Relaxed point defects in CuIn2AsS2 (I-4m2)

Each is one defect in a periodic cell, named by the atoms that it adds and removes. Nearby atoms may have rearranged, and its site needn't be the most stable one. Unless it was free, the lattice is the bulk crystal's, which may come from another functional.

One interstitial N atom (As9Cu9In18NS18, charge -3), loosely relaxed in r2SCAN:
55
Lattice="-6.1494 -6.1494 -8.4081 -6.1494 6.1494 -8.4081 6.1494 -6.1494 -8.4081" pbc="T T T"
As -6.185 -4.151 -21.126
In -1.99 -5.836 -19.096
In -2.168 -2.056 -18.254
S -8.224 -1.999 -18.027
S -4.263 -6.005 -17.881
S -4.692 -1.838 -17.914
Cu -4.145 -8.11 -16.868
Cu -8.15 -4.036 -16.897
Cu -4.446 -3.889 -16.719
S -1.571 -4.654 -16.408
N -2.581 -3.286 -16.31
S -1.996 -8.278 -15.87
S -2.102 0.082 -15.898
S -10.182 0.045 -15.604
S -6.251 0.137 -15.571
S -6.314 -4.01 -15.493
In -2.149 -2.071 -14.574
In -2.087 -6.194 -14.496
In -10.189 -2.001 -14.123
In -6.279 -1.911 -14.091
As -4.08 -6.084 -12.789
As -0.073 -6.108 -12.823
As -4.04 -2.028 -12.76
As -0.132 -2.05 -12.8
As -4.054 2.117 -12.721
As -8.246 -1.807 -12.366
As -8.21 2.46 -12.245
In -0.19 -8.159 -11.256
In -0.056 -4.094 -11.158
In 4.087 -4.143 -11.176
In -3.899 0.029 -11.193
In -4.041 -8.11 -11.134
In -4.067 -4.06 -11.131
In -0.007 -0.039 -11.079
S -6.088 -4.162 -9.654
S 1.962 -3.968 -9.671
S -5.813 -0.176 -9.667
S -2.054 -4.061 -9.615
S -2.002 0.026 -9.568
S -5.753 4.024 -9.398
Cu 1.864 -5.947 -8.508
Cu -6.008 -2.166 -8.484
Cu -5.561 1.869 -8.477
Cu -6.043 -6.15 -8.442
Cu -2.053 -6.118 -8.434
Cu -2.024 -2.033 -8.392
S -4.034 -2.114 -7.205
S -0.011 -2.02 -7.21
S -3.824 2.022 -7.063
In 4.103 -4.113 -5.958
In -3.916 -0.097 -5.653
In -0.218 0.013 -5.676
In -3.934 -4.111 -5.638
In -0.159 -4.009 -5.632
As -2.055 -0.396 -3.811

One interstitial N atom (As9Cu9In18NS18, charge -1), loosely relaxed in r2SCAN:
55
Lattice="-6.1494 -6.1494 -8.4081 -6.1494 6.1494 -8.4081 6.1494 -6.1494 -8.4081" pbc="T T T"
As -6.188 -4.091 -20.852
In -1.988 -6.177 -19.482
In -1.986 -2.016 -19.488
In -2.01 -10.245 -19.445
In -6.185 -5.821 -18.866
In -6.194 -2.368 -18.864
S -8.519 -1.875 -17.952
S -3.861 -6.154 -17.857
S -3.866 -2.037 -17.871
N -6.572 -4.095 -17.339
Cu -4.023 -8.244 -16.82
Cu 0 -8.198 -16.777
Cu -3.535 -4.091 -16.768
Cu 0.002 -0.005 -16.782
S -5.676 -4.101 -15.908
S -6.161 0.013 -15.791
S -2.014 -8.213 -15.591
S -10.297 0.034 -15.576
S -2.011 0.013 -15.591
S -1.722 -4.1 -15.439
In -6.175 -2.055 -14.371
In -2.013 -10.25 -14.118
In 1.965 -10.254 -14.074
In 1.935 -6.184 -14.085
In 1.936 -2.018 -14.089
In -1.928 -6.214 -14.038
In -1.926 -1.988 -14.037
As -4.167 -6.104 -12.72
As -8.165 -2.075 -12.684
As -4.165 -2.111 -12.72
As -4.159 2.045 -12.66
As -8.18 2.052 -12.627
As 0.019 -6.401 -12.307
As 0.022 -1.793 -12.307
In 0.011 -4.097 -11.104
In -4.226 -0.06 -11.136
In -4.23 4.145 -11.138
In -4.137 -4.108 -11.043
S -2.099 -4.094 -9.599
S 2.104 -4.098 -9.572
S -6.158 4.11 -9.551
S -6.147 -4.097 -9.533
S -2.36 -0.168 -9.542
S -6.156 -0.009 -9.548
Cu -2.43 2.051 -8.724
Cu 2.133 -6.108 -8.417
Cu -2.152 -6.035 -8.386
Cu -2.16 -2.158 -8.378
Cu -6.012 2.047 -8.428
S -0.014 -2.072 -7.378
S -4.151 -2.087 -7.162
S -4.101 2.047 -7.141
In -0.024 0 -5.966
In -0.029 -4.107 -5.886
As -2.013 0.034 -4.278

One interstitial N atom (As9Cu9In18NS18, charge +1), loosely relaxed in r2SCAN:
55
Lattice="-6.1494 -6.1494 -8.4081 -6.1494 6.1494 -8.4081 6.1494 -6.1494 -8.4081" pbc="T T T"
As -6.214 -4.092 -20.901
In -2.016 -10.237 -19.473
In -2.021 -6.178 -19.523
In -2.024 -1.995 -19.521
In -6.161 -5.895 -19.02
In -6.165 -2.285 -19.027
S -3.915 -6.156 -17.896
S -3.924 -2.003 -17.899
S -8.436 -1.895 -17.89
N -6.527 -4.089 -17.429
Cu -4.031 -8.232 -16.839
Cu -0.044 -8.185 -16.8
Cu -3.658 -4.078 -16.834
Cu -0.026 -4.08 -16.848
S -5.811 -4.088 -15.918
S -6.143 0.068 -15.783
S -2.042 -8.2 -15.613
S -2.042 0.033 -15.612
S -10.322 0.057 -15.627
S -1.865 -4.082 -15.474
In -6.121 -1.948 -14.329
In 1.953 -10.239 -14.115
In -1.941 -6.209 -14.073
In -1.941 -1.959 -14.07
As -4.126 -6.095 -12.666
As -8.167 -2.079 -12.733
As -4.128 -2.066 -12.669
As -8.218 2.064 -12.644
As -4.151 2.067 -12.607
As 0.042 -6.332 -12.398
As 0.044 -1.843 -12.392
In 0.027 -4.091 -11.104
In -4.242 -0.023 -11.072
In -4.238 4.158 -11.071
In -4.155 -4.078 -11.025
S -2.08 -4.085 -9.606
S 2.106 -4.079 -9.601
S -6.213 -0.001 -9.552
S -6.213 4.142 -9.553
S -6.172 -4.078 -9.546
S -2.291 -0.126 -9.477
Cu -2.289 2.059 -8.625
Cu 2.119 -6.081 -8.43
Cu 6.107 -6.128 -8.393
Cu -2.137 -6.038 -8.391
Cu -2.144 -2.14 -8.388
S 0.005 -2.091 -7.374
S -4.183 2.062 -7.281
S -4.176 -2.084 -7.215
In 0.03 -0.076 -5.917
In -0.028 -4.088 -5.835
In -4.181 -0.031 -5.762
In -4.185 4.156 -5.761
In 4.085 -4.083 -5.737
As -2.019 0.053 -4.323

One interstitial N atom (As9Cu9In18NS18, charge -2, atomic moments summing to 0.7 μB), loosely relaxed in r2SCAN:
55
Lattice="-6.1494 -6.1494 -8.4081 -6.1494 6.1494 -8.4081 6.1494 -6.1494 -8.4081" pbc="T T T"
As -6.179 -4.101 -20.838
In -1.985 -6.18 -19.484
In -1.982 -2.011 -19.491
In -2.028 -10.244 -19.43
In -6.181 -5.832 -18.833
In -6.19 -2.365 -18.842
S -8.535 -1.896 -17.961
S -3.849 -2.041 -17.863
S -3.841 -6.149 -17.845
N -6.562 -4.095 -17.332
Cu -4.021 -8.237 -16.816
Cu 0.001 -8.199 -16.783
Cu 0.002 -0.003 -16.79
Cu -3.518 -4.089 -16.749
S -5.647 -4.099 -15.914
S -6.168 0.01 -15.82
S -2.009 -8.223 -15.588
S -10.299 0.04 -15.579
S -2.007 0.024 -15.59
S -1.7 -4.098 -15.425
In -6.19 -2.057 -14.399
In -2.009 -10.25 -14.102
In 1.968 -10.255 -14.068
In 1.929 -6.188 -14.081
In 1.929 -2.014 -14.085
In -1.927 -6.218 -14.034
In -1.926 -1.98 -14.032
As -4.18 -6.092 -12.738
As -8.167 -2.08 -12.684
As -4.178 -2.114 -12.736
As -4.174 2.045 -12.671
As -8.169 2.054 -12.634
As 0.018 -6.401 -12.29
As 0.02 -1.79 -12.288
In -4.229 -0.069 -11.15
In 0.007 -4.096 -11.079
In -4.134 -4.105 -11.04
S -2.097 -4.098 -9.594
S 2.086 -4.099 -9.552
S -6.151 4.11 -9.554
S -6.15 -4.096 -9.536
S -2.378 -0.155 -9.547
S -6.15 -0.008 -9.549
Cu -2.416 2.047 -8.685
Cu -2.161 -6.057 -8.401
Cu 2.131 -6.117 -8.41
Cu -2.168 -2.146 -8.393
Cu -6.005 2.047 -8.431
S -0.02 -2.065 -7.409
S -4.152 -2.094 -7.163
S -4.095 2.048 -7.133
In -0.041 0.005 -5.996
In -0.031 -4.105 -5.931
As -2.017 0.039 -4.277
In 1.916 -1.993 -2.749

One interstitial N atom (As9Cu9In18NS18, atomic moments summing to 0.8 μB), loosely relaxed in r2SCAN:
55
Lattice="-6.1494 -6.1494 -8.4081 -6.1494 6.1494 -8.4081 6.1494 -6.1494 -8.4081" pbc="T T T"
As -6.19 -4.096 -20.871
In -2.004 -6.18 -19.49
In -2.003 -2.011 -19.496
In -2.015 -10.245 -19.444
In -6.166 -5.861 -18.937
In -6.169 -2.332 -18.942
S -3.888 -6.16 -17.863
S -3.892 -2.029 -17.876
S -8.474 -1.895 -17.913
N -6.542 -4.094 -17.387
Cu -4.022 -8.245 -16.821
Cu -0.016 -8.202 -16.779
Cu -3.601 -4.091 -16.77
Cu -0.011 -0.003 -16.784
S -5.739 -4.101 -15.902
S -6.146 0.032 -15.778
S -2.024 -8.216 -15.592
S -10.302 0.04 -15.595
S -2.019 0.016 -15.593
S -1.78 -4.099 -15.448
In -6.143 -2.008 -14.339
In -2.033 -10.25 -14.123
In 1.974 -10.252 -14.088
In -1.931 -6.216 -14.052
In 1.955 -6.203 -14.11
In -1.928 -1.983 -14.051
In 1.957 -2 -14.112
As -4.144 -6.107 -12.689
As -8.16 -2.081 -12.694
As -4.138 -2.107 -12.685
As -4.148 2.044 -12.62
As -8.185 2.053 -12.629
As 0.03 -6.37 -12.342
As 0.033 -1.825 -12.34
In 0.022 -4.099 -11.09
In -4.231 -0.059 -11.098
In -4.237 4.146 -11.104
In -4.143 -4.109 -11.019
S -2.086 -4.097 -9.594
S 2.105 -4.098 -9.573
S -6.159 -4.097 -9.53
S -2.321 -0.147 -9.493
S -6.179 -0.016 -9.543
S -6.182 4.116 -9.546
Cu -2.335 2.057 -8.632
Cu 2.133 -6.105 -8.415
Cu -2.134 -6.047 -8.384
Cu -2.144 -2.153 -8.375
Cu -6.081 2.046 -8.439
S 0 -2.089 -7.369
S -4.158 -2.093 -7.183
S -4.146 2.048 -7.185
In -0.015 -4.105 -5.854
In 0.003 -0.049 -5.934
As -2.013 0.041 -4.287

One interstitial C atom (As9CCu9In18S18, charge +2), loosely relaxed in r2SCAN:
55
Lattice="-6.1494 -6.1494 -8.4081 -6.1494 6.1494 -8.4081 6.1494 -6.1494 -8.4081" pbc="T T T"
As -6.142 -4.095 -21.069
In -6.132 -6.14 -19.484
In -2.023 -6.145 -19.477
In -6.127 -2.047 -19.496
In -2.018 -2.045 -19.485
S -4.079 -6.168 -18.033
S -8.19 -2.015 -18.033
S -4.076 -2.018 -18.041
Cu -4.075 -4.091 -16.965
Cu -4.059 -8.21 -16.902
Cu 0.013 -8.052 -16.756
Cu -8.089 -0.106 -16.766
S -6.156 -4.094 -15.872
S -1.989 -4.094 -15.883
S -2.083 -8.172 -15.686
S -10.2 0.015 -15.673
S -6.032 -0.036 -15.676
S -2.051 -0.04 -15.706
In -6.19 -6.083 -14.377
In -1.979 -6.08 -14.384
In -6.182 -2.122 -14.352
In -2.014 -2.12 -14.366
As -4.078 -5.845 -12.771
As -0.036 -6.125 -12.658
As -4.086 -2.445 -12.714
As -0.054 -2.053 -12.655
As -8.155 -2.049 -12.663
As -4.053 2.005 -12.622
As -8.145 2.054 -12.646
C -4.092 -4.158 -11.964
In -4.061 -8.095 -11.137
In 4.087 -4.097 -11.076
In -4.07 -0.179 -11.093
In -0.041 -4.09 -11.044
In -4.139 -4.247 -9.829
S 2.038 -4.094 -9.63
S -6.106 0.008 -9.613
S -2.039 -0.008 -9.603
S -6.089 4.137 -9.637
S -1.801 -4.065 -9.207
S -6.469 -4.041 -9.232
Cu -6.043 2.075 -8.552
Cu -2.09 2.068 -8.551
Cu 2.103 -6.129 -8.493
Cu -6.102 6.089 -8.423
Cu -1.941 -1.903 -8.316
S -4.062 -2.034 -7.265
S 0.115 -2.035 -7.261
S -4.071 2.064 -7.304
In 4.114 -4.114 -5.856
In -4.063 -4.079 -5.771
In 0.056 -4.114 -5.822
In -4.091 0.047 -5.802
In -4.109 4.072 -5.799
As -1.994 0.01 -4.257

One interstitial C atom (As9CCu9In18S18, charge +4), loosely relaxed in r2SCAN:
55
Lattice="-6.1494 -6.1494 -8.4081 -6.1494 6.1494 -8.4081 6.1494 -6.1494 -8.4081" pbc="T T T"
Cu -6.12 -6.12 -25.168
As -6.141 -4.104 -20.975
In -2.032 -10.237 -19.458
In -2.102 -6.098 -19.356
In -6.105 -2.099 -19.35
In -6.099 -6.108 -19.345
In -2.102 -2.085 -19.337
S -8.247 -1.97 -17.983
S -4.098 -6.053 -17.799
S -4.107 -2.135 -17.799
Cu -4.102 -4.117 -16.002
S -2.048 -8.259 -15.773
S -6.4 -4.101 -15.751
S -2.059 0.032 -15.761
S -6.153 0.062 -15.764
S -1.809 -4.111 -15.748
S -10.252 0.017 -15.633
In -1.93 -10.257 -14.261
In -1.817 -6.253 -14.342
In -6.367 -1.959 -14.346
In -1.852 -1.977 -14.326
C -4.096 -4.123 -13.995
As -4.074 -5.75 -12.983
As -4.122 -2.49 -12.984
As -4.091 2.047 -12.803
As -8.22 -1.991 -12.558
As -8.204 2.067 -12.562
As 0.027 -6.205 -12.55
As 0.004 -2.002 -12.548
In -0.018 -4.104 -11.05
In -4.099 0.199 -10.977
In -4.105 3.879 -10.965
In -4.103 -4.128 -10.814
S 2.05 -4.09 -9.592
S -6.108 -0.053 -9.577
S -2.092 -0.051 -9.572
S -6.108 4.168 -9.563
S -6.171 -4.096 -9.498
S -2.031 -4.085 -9.503
Cu -6.002 2.048 -8.588
Cu -2.2 2.068 -8.604
Cu 2.045 -6.139 -8.525
Cu 2.045 -2.047 -8.517
Cu -2.077 -6.11 -8.358
Cu -6.114 -2.065 -8.368
Cu -2.08 -2.064 -8.365
S -0.002 -2.084 -7.353
S -4.097 -2.058 -7.226
S -4.1 2.054 -7.224
In -0.206 -0.078 -5.92
In -0.109 -4.088 -5.842
In -4.086 -0.004 -5.767
In -4.111 4.108 -5.768
In -4.095 -4.094 -5.744
As -2.056 -0.043 -4.134

One interstitial C atom (As9CCu9In18S18), loosely relaxed in r2SCAN:
55
Lattice="-6.1494 -6.1494 -8.4081 -6.1494 6.1494 -8.4081 6.1494 -6.1494 -8.4081" pbc="T T T"
As -6.182 -4.073 -20.936
In -2.02 -10.228 -19.468
In -2.005 -6.164 -19.53
In -2.003 -1.994 -19.532
In -6.149 -5.838 -18.989
In -6.149 -2.305 -18.993
S -3.871 -6.172 -17.91
S -3.873 -1.985 -17.915
S -8.482 -1.917 -17.902
C -6.489 -4.071 -17.491
Cu -3.698 -4.079 -16.871
Cu -4.026 -8.232 -16.839
Cu -0.035 -8.187 -16.79
Cu -0.019 -4.095 -16.839
S -5.867 -4.08 -15.873
S -6.141 0.052 -15.794
S -2.042 -8.203 -15.606
S -2.037 0.031 -15.61
S -10.306 0.052 -15.633
S -1.895 -4.086 -15.476
In -6.128 -1.948 -14.313
In -2.04 -10.238 -14.139
In -1.955 -6.204 -14.07
In -1.955 -1.968 -14.073
In 1.95 -1.982 -14.148
As -4.138 -6.124 -12.657
As -8.175 -2.068 -12.722
As -4.136 -2.082 -12.657
As -8.199 2.071 -12.668
As -4.148 2.045 -12.617
As 0.023 -6.343 -12.379
As 0.021 -1.801 -12.377
In 0.017 -4.073 -11.122
In -4.253 -0.041 -11.068
In -4.257 4.128 -11.075
In -4.153 -4.106 -11.021
S -2.081 -4.079 -9.608
S 2.096 -4.076 -9.605
S -6.174 -4.081 -9.54
S -2.329 -0.09 -9.484
S -6.215 0 -9.546
S -6.214 4.125 -9.548
Cu -2.298 2.075 -8.656
Cu 2.129 -6.077 -8.439
Cu 6.121 -6.137 -8.391
Cu -2.12 -6.05 -8.409
Cu -2.126 -2.115 -8.406
S 0.008 -2.082 -7.378
S -4.157 -2.064 -7.225
S -4.185 2.069 -7.224
In -0.008 -4.093 -5.856
In 0.026 -0.071 -5.912
In -4.18 -4.08 -5.738
In -4.194 -0.029 -5.739
As -2.015 0.06 -4.315

One interstitial C atom (As9CCu9In18S18, charge -2), loosely relaxed in r2SCAN:
55
Lattice="-6.1494 -6.1494 -8.4081 -6.1494 6.1494 -8.4081 6.1494 -6.1494 -8.4081" pbc="T T T"
As -6.139 -3.988 -20.795
In -1.997 -5.936 -19.36
In -6.025 -2.271 -18.759
S -4.062 -6.269 -18.004
S -8.376 -1.932 -17.868
S -3.761 -1.951 -17.74
Cu -4.022 -8.232 -16.755
Cu -0.033 -8.203 -16.759
Cu -3.656 -4.793 -16.375
S -6.399 -3.488 -16.178
S -6.159 0.388 -15.87
S -1.62 -4.376 -15.575
S -10.276 0.128 -15.574
S -1.941 0.094 -15.634
S -2.03 -8.267 -15.52
C -5.161 -4.322 -15.229
In -6.505 -1.584 -14.46
In -2.21 -2.145 -14.441
In -5.795 -6.134 -14.213
In 1.859 -1.941 -14.11
In -2.054 2.018 -14.01
In -1.921 -6.289 -13.926
As -4.545 -3.11 -13.781
As -0.265 -2.042 -12.592
As -8.302 -1.792 -12.608
As -8.147 2.262 -12.556
As -4.114 1.642 -12.472
As 0.126 -6.446 -12.29
As -3.985 -6.203 -12.348
In -4.122 -3.719 -11.173
In 0.002 -4.155 -11.076
In -8.116 -3.954 -11.139
In -4.082 -0.74 -11.056
In -4.092 3.86 -11.073
In 4.233 -7.952 -10.972
In -0.061 -0.014 -10.969
S 2.13 -3.989 -9.662
S -6.131 -4.031 -9.598
S -2.08 -3.978 -9.623
S -6.118 -0.041 -9.55
S -2.095 0.039 -9.508
S -6.053 4.112 -9.497
Cu -2.162 -5.984 -8.464
Cu 2.181 -5.966 -8.484
Cu -5.894 2.003 -8.511
Cu -2.352 2.056 -8.462
Cu -6.106 -6.069 -8.45
Cu -2.039 -2.007 -8.408
S 0.053 -2.014 -7.256
S -4.104 -1.998 -7.189
S -4.119 2.075 -7.064
In -4.126 -3.997 -5.651
In 0.094 -3.961 -5.714
In -4.082 -0.012 -5.612
As -1.842 0.135 -4.301

One interstitial C atom (As9CCu9In18S18, charge -1, atomic moments summing to 0.7 μB), loosely relaxed in r2SCAN:
55
Lattice="-6.1494 -6.1494 -8.4081 -6.1494 6.1494 -8.4081 6.1494 -6.1494 -8.4081" pbc="T T T"
As -6.186 -4.075 -20.912
In -2.026 -10.229 -19.467
In -1.993 -6.16 -19.527
In -1.99 -1.998 -19.532
In -6.174 -5.79 -18.893
In -6.179 -2.359 -18.894
S -8.557 -1.878 -17.956
S -3.834 -6.149 -17.898
S -3.838 -2.008 -17.911
C -6.569 -4.076 -17.416
Cu -4.032 -8.22 -16.85
Cu -0.022 -8.183 -16.79
Cu -3.569 -4.075 -16.832
S -5.722 -4.084 -15.89
S -6.156 0.025 -15.803
S -2.035 -8.199 -15.608
S -2.033 0.029 -15.61
S -10.302 0.052 -15.612
S -1.784 -4.083 -15.44
In -6.156 -2.023 -14.362
In -2.02 -10.237 -14.139
In 1.956 -10.233 -14.119
In -1.941 -6.206 -14.053
In 1.928 -6.186 -14.116
In -1.946 -1.961 -14.052
In 1.927 -1.982 -14.118
As -4.162 -6.099 -12.703
As -8.175 -2.065 -12.718
As -4.163 -2.092 -12.703
As -8.186 2.07 -12.675
As -4.161 2.051 -12.659
As 0.014 -6.389 -12.33
As 0.012 -1.764 -12.33
In 0.006 -4.078 -11.134
In -4.265 -0.05 -11.128
In -4.268 4.15 -11.134
In -4.148 -4.095 -11.039
S -2.096 -4.083 -9.613
S 2.093 -4.079 -9.598
S -6.194 0.005 -9.56
S -6.195 4.13 -9.563
S -6.169 -4.08 -9.546
S -2.402 -0.134 -9.54
Cu -2.376 2.07 -8.698
Cu 2.119 -6.095 -8.448
Cu 6.131 -6.134 -8.387
Cu -2.137 -6.043 -8.418
Cu -2.144 -2.126 -8.416
Cu -6.091 2.064 -8.45
S -0.01 -2.057 -7.393
S -4.154 -2.069 -7.205
S -4.164 2.065 -7.168
In -0.004 -0.003 -5.96
In -0.017 -4.094 -5.9
As -2.021 0.057 -4.313

One interstitial C atom (As9CCu9In18S18, charge +1, atomic moments summing to 0.7 μB), loosely relaxed in r2SCAN:
55
Lattice="-6.1494 -6.1494 -8.4081 -6.1494 6.1494 -8.4081 6.1494 -6.1494 -8.4081" pbc="T T T"
As -6.151 -4.111 -21.033
In -2.022 -2.005 -19.472
In -2.032 -10.21 -19.425
In -2.009 -6.076 -19.437
In -6.122 -2.078 -19.441
S -4.075 -6.209 -17.994
S -4.059 -2.052 -17.973
S -8.162 -2.028 -17.933
Cu -3.729 -4.133 -17.05
Cu -8.264 -3.938 -16.613
S -6.152 0.065 -15.768
S -2.035 -8.217 -15.683
S -10.256 0.011 -15.694
S -2.046 -0.01 -15.684
S -1.895 -4.125 -15.649
C -6.783 -3.715 -15.489
S -5.322 -4.477 -15.437
In -1.975 -6.194 -14.202
In -2.172 -2.054 -14.22
In 1.913 -1.987 -14.17
In -6.405 -1.879 -14.237
As -4.267 -2.06 -12.685
As -4.007 -6.221 -12.559
As 0.049 -6.16 -12.589
As -8.342 -1.989 -12.556
As -0.131 -2.025 -12.589
As -4.099 2.008 -12.595
As -8.196 2.094 -12.642
In -4.152 -4.093 -11.072
In -0.018 -4.092 -11.03
In -4.063 -0.06 -11.021
In -0.028 0.018 -10.996
In -4.071 4.032 -10.98
S -2.099 -4.064 -9.599
S 2.052 -4.122 -9.581
S -6.124 -0.007 -9.563
S -6.144 4.124 -9.567
S -6.153 -4.093 -9.548
S -2.043 0.089 -9.472
Cu -2.08 -6.103 -8.463
Cu -2.083 -2.026 -8.463
Cu -6.112 2.059 -8.494
Cu 2.076 -6.152 -8.428
Cu 2.085 -2.093 -8.44
Cu -6.152 -2.042 -8.432
S 0.001 -2.184 -7.354
S -4.105 -2.041 -7.286
S -4.186 2.089 -7.218
In 0.015 -4.153 -5.798
In -4.11 -4.091 -5.825
In 4.085 -4.114 -5.805
In -4.08 -0.009 -5.821
In 0.079 -0.403 -5.665
As -2.015 0.054 -4.239
Cu -0.01 0.004 -0.021

One interstitial C atom (As9CCu9In18S18, charge +3, atomic moments summing to 0.8 μB), loosely relaxed in r2SCAN:
55
Lattice="-6.1494 -6.1494 -8.4081 -6.1494 6.1494 -8.4081 6.1494 -6.1494 -8.4081" pbc="T T T"
Cu -6.12 -6.126 -25.172
As -6.143 -4.101 -20.971
In -2.028 -10.239 -19.453
In -2.097 -6.105 -19.351
In -6.105 -6.112 -19.346
In -6.102 -2.09 -19.347
In -2.098 -2.081 -19.34
S -8.247 -1.98 -17.98
S -4.1 -6.048 -17.81
S -4.101 -2.137 -17.808
Cu -4.102 -8.192 -16.938
Cu -8.231 0.026 -16.767
Cu -4.103 -4.12 -15.993
S -2.05 -8.248 -15.772
S -6.419 -4.102 -15.756
S -1.789 -4.105 -15.754
S -2.059 0.04 -15.769
S -6.15 0.05 -15.768
S -10.251 0.014 -15.627
In -1.933 -10.254 -14.267
In -1.838 -6.239 -14.344
In -6.349 -1.966 -14.347
In -1.859 -1.974 -14.34
In -10.255 -2.037 -14.169
C -4.1 -4.124 -13.986
As -4.091 -5.751 -12.955
As -4.105 -2.488 -12.964
As -4.095 2.045 -12.795
As 0.012 -6.198 -12.551
As -8.207 -1.997 -12.557
As -0.001 -2.003 -12.553
As -8.202 2.063 -12.56
In -0.021 -4.1 -11.044
In -4.102 0.161 -10.991
In -4.101 3.911 -10.979
In -4.102 -4.121 -10.792
S 2.051 -4.09 -9.606
S -6.104 -0.048 -9.572
S -2.099 -0.049 -9.571
S -6.102 4.166 -9.567
S -6.176 -4.092 -9.493
S -2.025 -4.089 -9.496
Cu -5.997 2.056 -8.593
Cu -2.211 2.06 -8.602
Cu 2.044 -6.143 -8.536
Cu -6.11 -2.058 -8.362
Cu -2.08 -2.06 -8.361
S 0.003 -2.091 -7.358
S -4.096 -2.056 -7.216
S -4.102 2.055 -7.22
In -0.11 -4.095 -5.853
In -0.201 -0.079 -5.931
In -4.093 -0.003 -5.761
In -4.096 -4.097 -5.743
As -2.053 -0.041 -4.139

One interstitial Ag atom (AgAs9Cu9In18S18, charge +1), loosely relaxed in r2SCAN:
55
Lattice="-6.1494 -6.1494 -8.4081 -6.1494 6.1494 -8.4081 6.1494 -6.1494 -8.4081" pbc="T T T"
As -6.142 -4.101 -21.019
In -2.044 -10.25 -19.424
In -6.142 -6.139 -19.422
In -2.056 -6.139 -19.418
In -6.139 -2.064 -19.424
In -2.056 -2.063 -19.418
S -4.1 -6.152 -17.946
S -8.182 -2.03 -17.937
S -4.099 -2.039 -17.944
Cu -4.136 -4.099 -16.876
S -2.048 -8.228 -15.709
S -6.247 -4.098 -15.692
S -1.978 -4.1 -15.69
S -10.243 0.007 -15.683
S -6.147 0.033 -15.707
S -2.049 0.031 -15.707
In -2.031 -10.247 -14.209
In -1.982 -6.243 -14.199
Ag -4.11 -4.1 -14.205
In -10.247 -2.034 -14.214
In -6.217 -1.953 -14.198
In -1.985 -1.956 -14.198
As -4.097 -6.252 -12.583
As 0.028 -6.157 -12.592
As -8.224 -2.043 -12.588
As -4.1 -1.95 -12.582
As 0.026 -2.042 -12.593
As -8.199 2.049 -12.607
As -4.095 2.048 -12.622
In -4.096 -4.103 -11.028
In 0.003 -4.1 -11.019
In -4.103 0.082 -10.938
In -4.1 4.013 -10.938
S -6.142 -4.096 -9.561
S -2.048 -4.095 -9.565
S 2.052 -4.096 -9.556
S -6.165 -0.009 -9.52
S -2.036 -0.009 -9.526
S -6.164 4.118 -9.524
Cu -6.08 2.052 -8.477
Cu -2.151 2.056 -8.493
Cu -6.137 -6.125 -8.409
Cu -2.054 -6.123 -8.414
Cu 2.05 -6.136 -8.431
Cu -6.137 -2.071 -8.408
Cu -2.055 -2.071 -8.413
Cu 2.051 -2.058 -8.433
S -4.095 -2.056 -7.275
S 0.003 -2.08 -7.301
S -4.108 2.051 -7.252
In -4.095 -4.1 -5.802
In -0.011 -4.098 -5.798
In -0.066 -0.095 -5.791
In -4.097 -0.015 -5.807
As -2.073 -0.008 -4.18

One interstitial Ag atom (AgAs9Cu9In18S18, charge -1), loosely relaxed in r2SCAN:
55
Lattice="-6.1494 -6.1494 -8.4081 -6.1494 6.1494 -8.4081 6.1494 -6.1494 -8.4081" pbc="T T T"
As -6.149 -4.103 -21
In -6.125 -6.164 -19.394
In -2.044 -6.144 -19.394
In -2.045 -2.057 -19.392
In -6.12 -2.041 -19.396
S -4.083 -6.134 -17.923
S -8.139 -2.05 -17.884
S -4.082 -2.046 -17.921
Cu -8.132 -4.094 -16.766
Cu -4.081 -4.093 -16.786
S -2.098 -8.413 -15.864
S -2.097 0.215 -15.865
S -2.007 -4.102 -15.714
S -10.25 0.012 -15.684
S -6.161 0.023 -15.668
S -6.094 -4.098 -15.614
In -1.994 -6.452 -14.425
In -1.998 -1.748 -14.424
In -10.236 -2.033 -14.198
In -6.122 -2.018 -14.187
Ag -2.841 -4.102 -13.305
As -0.037 -6.207 -12.673
As -0.041 -1.995 -12.672
As -4.064 -6.295 -12.596
As -8.187 -2.029 -12.601
As -4.068 -1.915 -12.595
As -8.201 2.05 -12.594
As -4.108 2.046 -12.548
In -0.111 -4.102 -11.121
In 4.026 -4.099 -11.042
In -4.175 -4.108 -10.908
In -4.07 0.04 -10.873
In -4.07 4.048 -10.871
S 1.936 -4.089 -9.658
S -6.23 -4.095 -9.559
S -2.058 -4.094 -9.527
S -6.169 0.015 -9.481
S -1.994 0.01 -9.471
S -6.17 4.098 -9.482
Cu 1.962 -6.105 -8.491
Cu 1.964 -2.076 -8.491
Cu -6.124 -6.131 -8.433
Cu -2.045 -6.132 -8.398
Cu -6.126 -2.06 -8.435
Cu -2.049 -2.062 -8.391
Cu -6.078 2.054 -8.357
S -4.106 -2.06 -7.276
S -0.011 -2.071 -7.261
S -4.04 2.05 -7.241
In -4.103 -4.1 -5.793
In 0.007 -4.1 -5.776
In 4.081 -4.101 -5.752
In -4.081 -0.017 -5.79
In 0.031 -0.032 -5.779
As -2.033 -0.021 -4.191
